Relaxed point defects in S9Al5Ag3 (P1)

Each is one defect in a periodic cell, named by the atoms that it adds and removes. Nearby atoms may have rearranged, and its site needn't be the most stable one. Unless it was free, the lattice is the bulk crystal's, which may come from another functional.

P in place of one S atom (Ag12Al20PS35, charge +3), loosely relaxed in r2SCAN:
68
Lattice="-11.7606 0.0062 0.0107 0.0596 12.6261 -0.0053 5.5061 -6.3131 -9.8806" pbc="T T T"
S 1.038 -3.956 -9.37
Al -5.076 -3.134 -9.416
Al 3.016 -2.853 -9.403
S -1.53 -0.798 -9.424
S -5.191 -0.716 -9.379
S -1.647 5.51 -9.354
S -5.18 5.57 -9.366
S 2.915 -0.673 -9.264
Al -5.138 3.14 -9.339
Al 2.632 3.357 -9.161
S 2.975 5.606 -9.102
P 1.943 -3.69 -7.55
S -5.573 -3.958 -7.435
Al -1.389 0.099 -7.379
S -1.519 -4.049 -7.28
S -1.276 2.326 -7.291
Al -1.494 6.336 -7.276
S 2.482 2.394 -7.179
S -5.397 2.496 -7.245
Al -5.224 0.253 -7.087
Al -5.239 6.451 -7.076
S 0.437 5.483 -6.529
S 0.408 -0.959 -6.441
Al 0.535 3.23 -6.371
S -3.303 -0.499 -6.272
Ag -3.524 -3.008 -6.203
Al 0.049 -3.13 -6.063
S -3.362 5.725 -6.122
S -7.068 -0.378 -6.008
Ag -3.258 3.17 -5.942
S -7.08 5.972 -5.923
Ag -7.516 3.513 -5.793
Ag -6.494 -2.671 -5.492
Ag 1.153 6.404 -4.387
Ag 1.063 0.118 -4.348
S 0.718 2.629 -4.144
S 0.66 8.895 -3.978
Ag -2.962 -0.036 -3.833
Al -6.788 0.131 -3.821
Al -6.772 6.495 -3.758
Ag -2.928 6.595 -3.706
S -2.983 9.08 -3.677
S -6.686 2.393 -3.63
Al -4.852 3.563 -3.578
S -2.932 2.506 -3.483
S -6.623 8.718 -3.424
Ag -8.964 3.429 -2.961
Al -0.961 3.407 -2.94
S -8.755 -0.396 -2.798
S -8.728 5.921 -2.76
Ag -8.956 9.722 -2.839
Al -1.046 9.66 -2.76
S -5.022 5.546 -2.706
S -0.813 5.623 -2.707
S -5.07 -0.685 -2.638
S -0.842 -0.735 -2.629
Al -4.814 9.698 -2.495
S -0.796 2.408 -0.7
Al -8.733 0.255 -0.643
S -8.815 2.486 -0.564
Al -0.899 6.311 -0.609
Al -8.66 6.558 -0.607
Al -0.966 -0.081 -0.542
S -0.908 8.722 -0.539
S -8.854 8.777 -0.473
S -4.697 9.077 -0.368
Ag -4.852 6.572 -0.226
Ag -4.826 12.446 -0.098

P in place of one S atom (Ag12Al20PS35, charge +2, atomic moments summing to 0.5 μB), loosely relaxed in r2SCAN:
68
Lattice="-11.7606 0.0062 0.0107 0.0596 12.6261 -0.0053 5.5061 -6.3131 -9.8806" pbc="T T T"
S 1.026 -3.832 -9.455
Al -5.079 -3.148 -9.41
S -1.554 -0.781 -9.41
S -5.194 -0.717 -9.373
S -5.193 5.579 -9.355
Al 3.005 -2.842 -9.33
Al -5.15 3.148 -9.336
S -1.633 5.503 -9.35
S 2.967 -0.648 -9.205
Al 2.595 3.362 -9.172
S 2.942 5.584 -9.121
P 2.043 -3.946 -7.572
S -5.525 -3.973 -7.416
Al -1.398 0.109 -7.356
S -1.313 2.341 -7.291
Al -1.452 6.358 -7.286
S -1.495 -4.036 -7.242
S 2.451 2.399 -7.18
S -5.41 2.489 -7.246
Al -5.243 0.246 -7.085
Al -5.237 6.43 -7.06
S 0.393 -0.899 -6.454
S 0.439 5.466 -6.492
Al 0.501 3.225 -6.36
S -3.325 -0.488 -6.263
Al 0.215 -3.111 -6.205
Ag -3.5 -2.997 -6.181
S -3.339 5.734 -6.138
S -7.09 -0.378 -6.002
Ag -3.281 3.184 -5.931
S -7.086 5.952 -5.92
Ag -7.56 3.491 -5.775
Ag -6.565 -2.695 -5.543
Ag 1.124 6.431 -4.357
Ag 1.045 0.143 -4.341
S 0.705 2.647 -4.124
S 0.694 8.933 -4.044
Ag -2.94 -0.048 -3.822
Al -6.796 0.115 -3.816
Al -6.768 6.487 -3.762
Ag -2.943 6.591 -3.717
S -2.977 9.072 -3.675
S -6.676 2.38 -3.622
S -2.924 2.493 -3.48
Al -4.84 3.544 -3.53
S -6.607 8.711 -3.448
Ag -8.952 3.426 -2.956
Al -0.965 3.405 -2.902
Ag -8.935 9.72 -2.887
S -8.759 -0.397 -2.796
S -8.725 5.918 -2.764
Al -1.016 9.661 -2.811
S -5.07 -0.714 -2.662
S -5.027 5.538 -2.688
S -0.84 5.623 -2.678
S -0.827 -0.736 -2.616
Al -4.805 9.674 -2.483
S -0.798 2.42 -0.674
Al -8.716 0.24 -0.632
S -8.817 2.472 -0.556
Al -0.9 6.341 -0.59
Al -8.671 6.56 -0.606
S -0.901 8.75 -0.558
Al -0.994 -0.09 -0.524
S -8.882 8.776 -0.495
S -4.712 9.02 -0.374
Ag -4.933 0.024 -0.21
Ag -4.821 6.512 -0.182
